Relaxed point defects in SiC (P3m1)

Each is one defect in a periodic cell, named by the atoms that it adds and removes. Nearby atoms may have rearranged, and its site needn't be the most stable one. Unless it was free, the lattice is the bulk crystal's, which may come from another functional.

V in place of one Si atom (C126Si125V, charge +1), relaxed in r2SCAN:
252
Lattice="9.2364 0 0 4.6182 7.9989 0 0 0 35.2431" pbc="T T T"
Si 4.621 2.669 0.013
Si 7.692 2.669 0.014
Si 10.774 2.693 0.011
Si 6.156 5.33 0.014
Si 9.237 5.335 0.016
Si 12.312 5.336 0.017
Si 7.717 7.988 0.012
Si 10.776 7.997 0.018
Si 13.835 7.989 0.011
C 0.004 0.005 1.888
C 3.078 0.004 1.888
C 6.159 0.003 1.892
C 1.54 2.668 1.888
C 4.619 2.669 1.89
C 7.698 2.67 1.89
C 3.08 5.336 1.892
C 6.159 5.336 1.89
C 9.237 5.336 1.891
Si 3.084 1.784 2.532
Si 6.161 1.783 2.533
Si 9.238 1.784 2.533
Si 4.622 4.449 2.533
Si 7.7 4.449 2.533
Si 10.779 4.452 2.533
Si 6.161 7.113 2.533
Si 9.242 7.114 2.533
Si 12.317 7.114 2.533
C 3.086 1.786 4.416
C 6.166 1.787 4.417
C 9.245 1.786 4.417
C 4.627 4.452 4.417
C 7.705 4.452 4.417
C 10.784 4.452 4.417
C 6.166 7.119 4.417
C 9.244 7.119 4.417
C 12.324 7.119 4.417
Si 0.006 0.007 5.052
Si 3.084 0.007 5.052
Si 6.163 0.007 5.051
Si 1.545 2.672 5.051
Si 4.624 2.673 5.051
Si 7.702 2.673 5.051
Si 3.085 5.339 5.051
Si 6.163 5.339 5.051
Si 9.241 5.339 5.051
C 0.006 0.007 6.931
C 3.085 0.007 6.931
C 6.164 0.007 6.93
C 1.545 2.673 6.931
C 4.624 2.673 6.931
C 7.703 2.673 6.931
C 3.085 5.339 6.931
C 6.163 5.339 6.931
C 9.243 5.339 6.931
Si 1.543 0.894 7.564
Si 4.622 0.893 7.563
Si 7.701 0.893 7.563
Si 3.082 3.56 7.563
Si 6.161 3.56 7.563
Si 9.24 3.559 7.563
Si 4.622 6.226 7.563
Si 7.701 6.226 7.563
Si 10.78 6.226 7.563
C 1.541 0.891 9.446
C 4.619 0.891 9.445
C 7.698 0.891 9.445
C 3.08 3.558 9.446
C 6.159 3.558 9.445
C 9.238 3.557 9.446
C 4.619 6.224 9.445
C 7.698 6.224 9.446
C 10.777 6.224 9.446
Si 3.078 1.778 10.075
Si 6.156 1.778 10.075
Si 9.235 1.778 10.075
Si 4.617 4.444 10.075
Si 7.696 4.444 10.075
Si 10.775 4.444 10.075
Si 6.156 7.111 10.075
Si 9.235 7.111 10.075
Si 12.314 7.111 10.075
C 3.074 1.775 11.959
C 6.153 1.775 11.958
C 9.232 1.775 11.958
C 4.614 4.441 11.958
C 7.693 4.441 11.958
C 10.771 4.441 11.958
C 6.153 7.108 11.958
C 9.232 7.108 11.958
C 12.311 7.108 11.958
Si 4.612 2.662 12.59
Si 7.69 2.662 12.59
Si 10.769 2.662 12.591
Si 6.151 5.328 12.59
Si 9.23 5.328 12.59
Si 12.309 5.329 12.59
Si 7.691 7.995 12.59
Si 10.769 7.995 12.59
Si 13.848 7.995 12.59
C 4.608 2.659 14.482
C 7.687 2.659 14.482
C 10.765 2.659 14.482
C 6.147 5.325 14.482
C 9.226 5.325 14.482
C 12.305 5.325 14.482
C 7.687 7.992 14.482
C 10.765 7.991 14.482
C 13.844 7.992 14.482
Si 3.071 1.772 15.105
Si 6.15 1.772 15.105
Si 9.228 1.773 15.105
Si 4.61 4.439 15.105
Si 7.689 4.439 15.105
Si 10.768 4.439 15.105
Si 6.15 7.105 15.105
Si 9.229 7.105 15.104
Si 12.307 7.105 15.104
C 3.072 1.774 16.993
C 6.151 1.774 16.993
C 9.23 1.774 16.993
C 4.612 4.44 16.993
C 7.691 4.44 16.993
C 10.77 4.44 16.993
C 6.151 7.107 16.993
C 9.23 7.107 16.993
C 12.309 7.107 16.993
Si 1.535 0.887 17.615
Si 4.614 0.887 17.615
Si 7.693 0.887 17.615
Si 3.075 3.553 17.615
Si 6.154 3.553 17.615
Si 9.232 3.553 17.615
Si 4.614 6.22 17.615
Si 7.693 6.22 17.615
Si 10.772 6.22 17.614
C 1.539 0.89 19.507
C 4.617 0.89 19.507
C 7.696 0.89 19.507
C 3.078 3.556 19.507
C 6.157 3.556 19.507
C 9.236 3.556 19.507
C 4.617 6.222 19.507
C 7.696 6.222 19.507
C 10.775 6.222 19.507
Si 0.001 0.003 20.126
Si 3.08 0.003 20.126
Si 6.159 0.003 20.125
Si 1.541 2.669 20.126
Si 4.62 2.669 20.125
Si 7.698 2.669 20.125
Si 3.08 5.335 20.125
Si 6.159 5.335 20.125
Si 9.238 5.336 20.125
C 0.003 0.004 22.02
C 3.082 0.004 22.02
C 6.16 0.004 22.02
C 1.542 2.671 22.02
C 4.621 2.671 22.019
C 7.7 2.671 22.019
C 3.082 5.337 22.02
C 6.16 5.337 22.019
C 9.239 5.337 22.019
Si 3.084 1.784 22.641
Si 6.162 1.784 22.641
Si 9.241 1.784 22.641
Si 4.623 4.45 22.641
Si 7.702 4.45 22.64
Si 10.78 4.45 22.641
Si 6.162 7.116 22.641
Si 9.241 7.116 22.641
Si 12.32 7.116 22.641
C 3.085 1.785 24.543
C 6.163 1.784 24.542
C 9.242 1.785 24.543
C 4.624 4.451 24.542
C 7.702 4.451 24.542
C 10.781 4.451 24.543
C 6.163 7.117 24.543
C 9.242 7.117 24.543
C 12.321 7.117 24.543
Si 0.003 0.005 25.155
Si 3.082 0.004 25.156
Si 6.161 0.005 25.155
Si 1.542 2.671 25.155
Si 4.622 2.671 25.155
Si 7.7 2.671 25.155
Si 3.082 5.337 25.155
Si 6.161 5.337 25.155
Si 9.239 5.337 25.155
C 0.001 0.002 27.056
C 3.079 0.002 27.056
C 6.157 0.001 27.054
C 4.618 2.668 27.055
C 7.697 2.668 27.055
C 10.775 2.669 27.056
C 6.157 5.334 27.055
C 9.236 5.335 27.056
C 12.314 5.335 27.054
Si 1.538 0.889 27.666
Si 4.617 0.888 27.667
Si 7.693 0.888 27.667
Si 3.077 3.556 27.667
Si 6.155 3.555 27.671
Si 9.232 3.555 27.668
Si 4.615 6.22 27.667
Si 7.694 6.22 27.669
Si 10.773 6.221 27.671
C 1.536 0.888 29.58
C 4.618 0.884 29.569
C 7.691 0.883 29.568
C 3.075 3.558 29.569
C 6.153 3.553 29.571
C 9.231 3.555 29.571
C 4.61 6.22 29.569
C 7.694 6.218 29.571
C 10.77 6.219 29.569
Si 3.086 1.781 30.167
Si 6.153 1.774 30.193
Si 9.219 1.778 30.171
Si 4.613 4.441 30.194
Si 7.688 4.439 30.197
Si 10.769 4.442 30.195
Si 6.149 7.096 30.172
Si 9.232 7.104 30.196
Si 12.305 7.104 30.196
C 3.132 1.805 32.079
C 6.153 1.775 32.095
C 9.177 1.789 32.081
C 4.615 4.44 32.095
C 7.687 4.438 32.096
C 10.767 4.437 32.097
C 6.14 7.054 32.081
C 9.228 7.103 32.097
C 12.301 7.101 32.096
V 1.544 0.894 32.679
Si 4.638 0.87 32.743
Si 7.673 0.868 32.741
Si 3.074 3.582 32.742
Si 6.154 3.553 32.734
Si 9.227 3.577 32.738
Si 4.589 6.211 32.74
Si 7.71 6.205 32.738
Si 10.768 6.216 32.731
C 1.539 0.891 34.619
C 4.618 0.887 34.618
C 7.691 0.888 34.618
C 3.077 3.557 34.617
C 6.154 3.554 34.615
C 9.23 3.556 34.615
C 4.614 6.219 34.617
C 7.693 6.218 34.616
C 10.771 6.22 34.616

V in place of one Si atom (C126Si125V, charge -1, atomic moments summing to 1.7 μB), loosely relaxed in r2SCAN:
252
Lattice="9.2364 0 0 4.6182 7.9989 0 0 0 35.2431" pbc="T T T"
Si 0.001 0 -0.002
Si 1.54 2.666 -0.002
Si 4.618 2.666 -0.002
Si 3.079 5.332 -0.002
Si 6.158 5.332 -0.003
C 0.003 0.002 1.88
C 3.081 0.002 1.877
C 6.161 0.003 1.877
C 1.542 2.668 1.879
C 4.621 2.669 1.88
C 7.7 2.668 1.877
C 3.082 5.335 1.88
C 6.16 5.335 1.878
C 9.239 5.335 1.875
Si 3.084 1.781 2.517
Si 6.163 1.782 2.517
Si 9.241 1.783 2.519
Si 4.624 4.448 2.519
Si 7.702 4.448 2.514
Si 10.781 4.449 2.515
Si 6.164 7.115 2.518
Si 9.242 7.115 2.513
Si 12.32 7.115 2.519
C 3.089 1.787 4.403
C 6.166 1.786 4.403
C 9.247 1.785 4.405
C 4.627 4.451 4.405
C 7.705 4.451 4.399
C 10.788 4.451 4.399
C 6.166 7.119 4.404
C 9.247 7.121 4.397
C 12.326 7.118 4.405
Si 0.007 0.006 5.043
Si 3.087 0.006 5.036
Si 6.164 0.006 5.038
Si 1.547 2.673 5.039
Si 4.626 2.672 5.042
Si 7.703 2.672 5.037
Si 3.086 5.338 5.04
Si 6.165 5.338 5.037
Si 9.244 5.339 5.026
C 0.008 0.007 6.922
C 3.088 0.008 6.914
C 6.165 0.007 6.915
C 1.549 2.673 6.916
C 4.624 2.672 6.922
C 7.703 2.673 6.915
C 3.088 5.337 6.917
C 6.164 5.336 6.915
C 9.243 5.339 6.896
Si 9.241 3.565 7.544
Si 7.706 6.223 7.543
Si 10.776 6.222 7.542
Si 1.547 0.894 7.558
Si 4.624 0.892 7.56
Si 7.701 0.894 7.559
Si 3.083 3.559 7.564
Si 6.163 3.558 7.561
Si 4.624 6.224 7.559
C 1.542 0.891 9.432
C 4.622 0.893 9.442
C 7.702 0.891 9.436
C 3.084 3.557 9.445
C 6.159 3.556 9.442
C 9.238 3.569 9.413
C 4.621 6.225 9.436
C 7.71 6.216 9.412
C 10.768 6.217 9.412
Si 3.075 1.775 10.079
Si 6.164 1.775 10.08
Si 9.24 1.793 10.069
Si 7.701 4.445 10.072
Si 10.772 4.445 10.07
Si 4.62 4.451 10.08
Si 6.173 7.104 10.068
Si 9.236 7.107 10.068
Si 12.301 7.102 10.065
C 9.235 1.882 11.913
C 6.25 7.055 11.912
C 12.218 7.053 11.914
C 3.082 1.779 11.964
C 6.156 1.773 11.964
C 4.615 4.445 11.965
C 7.695 4.441 11.956
C 10.774 4.437 11.955
C 9.232 7.109 11.954
Si 4.617 2.665 12.589
Si 7.702 2.67 12.581
Si 10.763 2.664 12.583
Si 6.167 5.331 12.583
Si 9.232 5.328 12.583
Si 12.297 5.33 12.587
Si 7.692 7.988 12.582
Si 10.768 7.983 12.588
V 13.844 7.989 12.595
C 4.61 2.658 14.488
C 7.691 2.661 14.487
C 10.765 2.657 14.487
C 6.15 5.326 14.488
C 9.229 5.323 14.486
C 12.303 5.325 14.49
C 7.688 7.991 14.485
C 10.764 7.988 14.491
C 13.844 7.988 14.627
Si 3.07 1.77 15.101
Si 6.156 1.77 15.099
Si 9.229 1.762 15.119
Si 4.611 4.442 15.101
Si 7.69 4.438 15.101
Si 10.771 4.435 15.101
Si 6.145 7.109 15.118
Si 9.227 7.105 15.099
Si 12.316 7.109 15.12
C 3.072 1.772 17
C 6.153 1.772 16.999
C 9.232 1.787 17.023
C 4.612 4.44 17.001
C 7.694 4.44 17.001
C 10.768 4.44 17.002
C 6.165 7.098 17.022
C 9.231 7.102 17
C 12.296 7.096 17.023
Si 1.534 0.884 17.62
Si 4.615 0.883 17.612
Si 7.695 0.884 17.617
Si 3.074 3.553 17.614
Si 6.156 3.553 17.613
Si 9.233 3.557 17.627
Si 4.615 6.222 17.618
Si 7.699 6.216 17.625
Si 10.767 6.216 17.628
C 1.541 0.89 19.521
C 4.618 0.89 19.513
C 7.696 0.89 19.518
C 3.08 3.556 19.515
C 6.157 3.556 19.514
C 9.237 3.56 19.525
C 4.618 6.22 19.519
C 7.701 6.219 19.523
C 10.773 6.219 19.526
Si 0.002 0.002 20.131
Si 3.083 0.001 20.132
Si 6.16 0.002 20.131
Si 1.542 2.67 20.133
Si 4.621 2.668 20.13
Si 7.699 2.669 20.132
Si 3.081 5.335 20.134
Si 6.161 5.335 20.133
Si 9.238 5.336 20.141
C 0.005 0.005 22.028
C 3.084 0.005 22.029
C 6.162 0.005 22.028
C 1.545 2.672 22.031
C 4.623 2.671 22.028
C 7.701 2.672 22.029
C 3.084 5.337 22.031
C 6.162 5.337 22.029
C 9.241 5.337 22.035
Si 3.086 1.784 22.652
Si 6.165 1.785 22.651
Si 9.243 1.785 22.651
Si 4.625 4.45 22.653
Si 7.703 4.451 22.654
Si 10.783 4.451 22.654
Si 6.165 7.117 22.651
Si 9.243 7.118 22.652
Si 12.322 7.117 22.65
C 3.086 1.786 24.552
C 6.165 1.786 24.551
C 9.244 1.785 24.551
C 4.626 4.451 24.553
C 7.704 4.452 24.553
C 10.784 4.452 24.553
C 6.165 7.118 24.551
C 9.244 7.118 24.551
C 12.323 7.118 24.55
Si 0.005 0.005 25.169
Si 3.084 0.005 25.169
Si 6.163 0.005 25.169
Si 1.544 2.671 25.17
Si 4.623 2.671 25.17
Si 7.702 2.671 25.17
Si 3.084 5.338 25.171
Si 6.163 5.338 25.17
Si 9.241 5.338 25.17
C 0.002 0.003 27.062
C 3.08 0.002 27.061
C 6.16 0.002 27.061
C 1.541 2.668 27.062
C 4.62 2.669 27.062
C 7.699 2.668 27.062
C 3.08 5.335 27.062
C 6.159 5.335 27.062
C 9.238 5.335 27.062
Si 1.538 0.888 27.685
Si 4.617 0.888 27.685
Si 7.696 0.888 27.685
Si 3.078 3.555 27.685
Si 6.157 3.555 27.685
Si 9.235 3.555 27.686
Si 4.617 6.222 27.686
Si 7.696 6.221 27.685
Si 10.775 6.222 27.685
C 1.536 0.886 29.574
C 4.615 0.886 29.574
C 7.694 0.886 29.574
C 3.076 3.552 29.574
C 6.154 3.552 29.574
C 9.233 3.552 29.574
C 4.615 6.219 29.575
C 7.694 6.219 29.574
C 10.773 6.219 29.574
Si 3.073 1.772 30.205
Si 6.152 1.772 30.205
Si 9.231 1.773 30.206
Si 4.613 4.439 30.205
Si 7.691 4.439 30.205
Si 10.77 4.439 30.205
Si 6.152 7.105 30.205
Si 9.231 7.105 30.205
Si 12.31 7.105 30.206
C 3.072 1.771 32.097
C 6.151 1.771 32.097
C 9.229 1.771 32.098
C 4.611 4.437 32.097
C 7.69 4.437 32.097
C 10.769 4.437 32.097
C 6.15 7.103 32.097
C 9.229 7.103 32.097
C 12.308 7.103 32.098
Si 1.535 0.884 32.725
Si 4.614 0.885 32.724
Si 7.693 0.885 32.725
Si 3.075 3.55 32.725
Si 6.153 3.551 32.724
Si 9.232 3.551 32.724
Si 4.614 6.217 32.725
Si 7.693 6.217 32.723
Si 10.771 6.217 32.724
C 1.537 0.886 34.609
C 4.616 0.887 34.608
C 7.695 0.886 34.609
C 3.077 3.553 34.609
C 6.154 3.553 34.608
C 9.235 3.552 34.608
C 4.616 6.219 34.609
C 7.694 6.219 34.607
C 10.774 6.219 34.608
Si 3.079 0 35.239
Si 6.158 0 35.239
Si 7.697 2.667 35.239
Si 9.236 5.333 35.237

V in place of one Si atom (C126Si125V, atomic moments summing to 0.9 μB), relaxed in r2SCAN:
252
Lattice="9.2364 0 0 4.6182 7.9989 0 0 0 35.2431" pbc="T T T"
Si 0.006 0.005 0
Si 6.162 0 0.007
Si 4.619 2.668 0.001
Si 7.698 2.667 0
Si 10.777 2.678 0.011
Si 6.157 5.335 0
Si 9.235 5.334 0.002
Si 12.316 5.339 0.007
Si 7.705 7.997 0.011
C 0.005 0.006 1.893
C 3.089 0.002 1.9
C 6.164 0.004 1.893
C 4.622 2.671 1.889
C 7.701 2.671 1.888
C 10.78 2.679 1.901
C 3.083 5.34 1.893
C 6.161 5.338 1.888
C 9.24 5.338 1.89
Si 3.086 1.785 2.523
Si 6.164 1.785 2.521
Si 9.244 1.786 2.522
Si 4.625 4.451 2.521
Si 7.703 4.451 2.521
Si 10.782 4.455 2.527
Si 6.166 7.117 2.522
Si 9.246 7.116 2.526
Si 12.323 7.118 2.524
C 3.089 1.788 4.418
C 6.168 1.788 4.416
C 9.247 1.788 4.417
C 4.629 4.455 4.416
C 7.708 4.455 4.415
C 10.786 4.456 4.419
C 6.168 7.121 4.417
C 9.248 7.12 4.419
C 12.327 7.121 4.418
Si 0.008 0.009 5.041
Si 3.087 0.008 5.041
Si 6.166 0.009 5.042
Si 1.547 2.675 5.041
Si 4.626 2.675 5.04
Si 7.705 2.675 5.04
Si 3.087 5.341 5.042
Si 6.166 5.341 5.04
Si 9.244 5.341 5.043
C 0.008 0.008 6.929
C 3.087 0.008 6.93
C 6.166 0.009 6.929
C 1.547 2.675 6.93
C 4.626 2.675 6.928
C 7.704 2.674 6.928
C 3.087 5.341 6.93
C 6.165 5.34 6.928
C 9.244 5.34 6.93
Si 1.545 0.895 7.555
Si 4.624 0.895 7.555
Si 7.703 0.895 7.555
Si 3.085 3.561 7.555
Si 6.163 3.561 7.555
Si 9.241 3.561 7.555
Si 4.624 6.227 7.555
Si 7.702 6.227 7.555
Si 10.781 6.228 7.555
C 1.542 0.892 9.443
C 4.621 0.893 9.443
C 7.699 0.892 9.444
C 3.082 3.559 9.444
C 6.16 3.559 9.444
C 9.239 3.559 9.444
C 4.621 6.225 9.444
C 7.7 6.225 9.444
C 10.778 6.225 9.444
Si 3.079 1.779 10.068
Si 6.158 1.779 10.069
Si 9.237 1.779 10.068
Si 4.619 4.445 10.069
Si 7.697 4.445 10.068
Si 10.776 4.445 10.068
Si 6.158 7.112 10.068
Si 9.236 7.112 10.068
Si 12.316 7.112 10.068
C 3.075 1.776 11.956
C 6.154 1.776 11.957
C 9.233 1.776 11.956
C 4.615 4.442 11.957
C 7.693 4.442 11.956
C 10.772 4.442 11.956
C 6.154 7.109 11.956
C 9.233 7.109 11.956
C 12.312 7.109 11.956
Si 4.612 2.663 12.587
Si 7.691 2.663 12.586
Si 10.77 2.663 12.586
Si 6.152 5.329 12.586
Si 9.231 5.329 12.586
Si 12.309 5.329 12.587
Si 7.691 7.995 12.586
Si 10.77 7.995 12.587
Si 13.849 7.995 12.586
C 4.608 2.659 14.48
C 7.687 2.659 14.479
C 10.765 2.659 14.479
C 6.148 5.325 14.479
C 9.226 5.325 14.479
C 12.305 5.325 14.48
C 7.687 7.992 14.479
C 10.765 7.992 14.48
C 13.844 7.992 14.479
Si 3.071 1.773 15.103
Si 6.15 1.773 15.104
Si 9.229 1.773 15.103
Si 4.611 4.439 15.104
Si 7.689 4.439 15.104
Si 10.768 4.439 15.104
Si 6.15 7.105 15.103
Si 9.229 7.105 15.103
Si 12.308 7.105 15.103
C 3.072 1.774 16.991
C 6.151 1.774 16.991
C 9.23 1.774 16.991
C 4.612 4.44 16.991
C 7.691 4.44 16.991
C 10.769 4.44 16.991
C 6.151 7.106 16.99
C 9.23 7.106 16.991
C 12.309 7.107 16.991
Si 1.535 0.887 17.617
Si 4.614 0.887 17.617
Si 7.693 0.887 17.617
Si 3.074 3.553 17.617
Si 6.154 3.553 17.617
Si 9.232 3.553 17.617
Si 4.614 6.22 17.617
Si 7.693 6.22 17.617
Si 10.772 6.22 17.617
C 1.538 0.889 19.505
C 4.617 0.889 19.506
C 7.696 0.889 19.506
C 3.077 3.556 19.506
C 6.156 3.556 19.506
C 9.235 3.556 19.506
C 4.617 6.222 19.506
C 7.696 6.222 19.506
C 10.774 6.222 19.506
Si 0.001 0.002 20.131
Si 3.079 0.002 20.131
Si 6.158 0.002 20.131
Si 1.54 2.669 20.131
Si 4.619 2.669 20.131
Si 7.698 2.669 20.131
Si 3.08 5.335 20.132
Si 6.158 5.335 20.131
Si 9.237 5.335 20.131
C 0.002 0.004 22.019
C 3.081 0.004 22.019
C 6.16 0.004 22.019
C 1.541 2.67 22.019
C 4.62 2.67 22.019
C 7.699 2.67 22.019
C 3.081 5.336 22.019
C 6.16 5.336 22.019
C 9.238 5.336 22.019
Si 3.082 1.783 22.65
Si 6.161 1.783 22.65
Si 9.24 1.783 22.65
Si 4.622 4.449 22.65
Si 7.701 4.449 22.65
Si 10.78 4.449 22.649
Si 6.161 7.116 22.65
Si 9.24 7.116 22.649
Si 12.319 7.116 22.65
C 3.083 1.783 24.544
C 6.161 1.784 24.544
C 9.24 1.783 24.544
C 4.622 4.45 24.544
C 7.701 4.45 24.543
C 10.78 4.449 24.543
C 6.162 7.116 24.544
C 9.24 7.116 24.543
C 12.32 7.116 24.544
Si 0.002 0.004 25.169
Si 3.08 0.004 25.168
Si 6.158 0.003 25.167
Si 1.541 2.67 25.168
Si 4.62 2.67 25.169
Si 7.698 2.67 25.168
Si 6.159 5.336 25.168
Si 9.238 5.336 25.166
Si 12.316 5.336 25.167
C 3.075 0 27.058
C 9.234 0.001 27.058
C 4.615 2.666 27.058
C 7.693 2.666 27.057
C 10.773 2.666 27.058
C 6.154 5.332 27.057
C 9.234 5.333 27.053
C 12.311 5.333 27.054
C 10.772 7.997 27.054
Si 1.535 0.887 27.687
Si 4.614 0.885 27.681
Si 7.689 0.885 27.679
Si 3.073 3.554 27.682
Si 6.152 3.553 27.686
Si 9.23 3.555 27.68
Si 4.61 6.218 27.68
Si 7.693 6.218 27.68
Si 10.769 6.219 27.683
C 1.533 0.885 29.587
C 4.613 0.881 29.569
C 7.683 0.879 29.563
C 3.07 3.554 29.57
C 6.149 3.55 29.576
C 9.228 3.555 29.566
C 4.603 6.214 29.564
C 7.693 6.214 29.566
C 10.767 6.216 29.573
Si 3.083 1.779 30.197
Si 6.148 1.769 30.206
Si 9.209 1.777 30.19
Si 4.608 4.439 30.206
Si 7.688 4.438 30.205
Si 10.765 4.436 30.204
Si 6.145 7.086 30.191
Si 9.225 7.103 30.204
Si 12.303 7.103 30.204
C 3.16 1.822 32.082
C 6.15 1.77 32.101
C 9.143 1.796 32.059
C 4.609 4.44 32.101
C 7.688 4.438 32.1
C 10.764 4.432 32.101
C 6.129 7.021 32.058
C 9.223 7.102 32.101
C 12.296 7.097 32.101
V 1.551 0.9 32.672
Si 4.632 0.877 32.738
Si 7.679 0.876 32.733
Si 3.078 3.572 32.738
Si 6.152 3.551 32.727
Si 9.223 3.553 32.729
Si 4.601 6.212 32.731
Si 7.688 6.212 32.728
Si 10.763 6.213 32.728
C 4.623 0.885 34.623
C 7.696 0.885 34.619
C 3.077 3.562 34.623
C 6.155 3.554 34.616
C 9.233 3.555 34.616
C 4.615 6.224 34.618
C 7.694 6.221 34.616
C 10.772 6.22 34.617
C 1.554 0.899 34.671
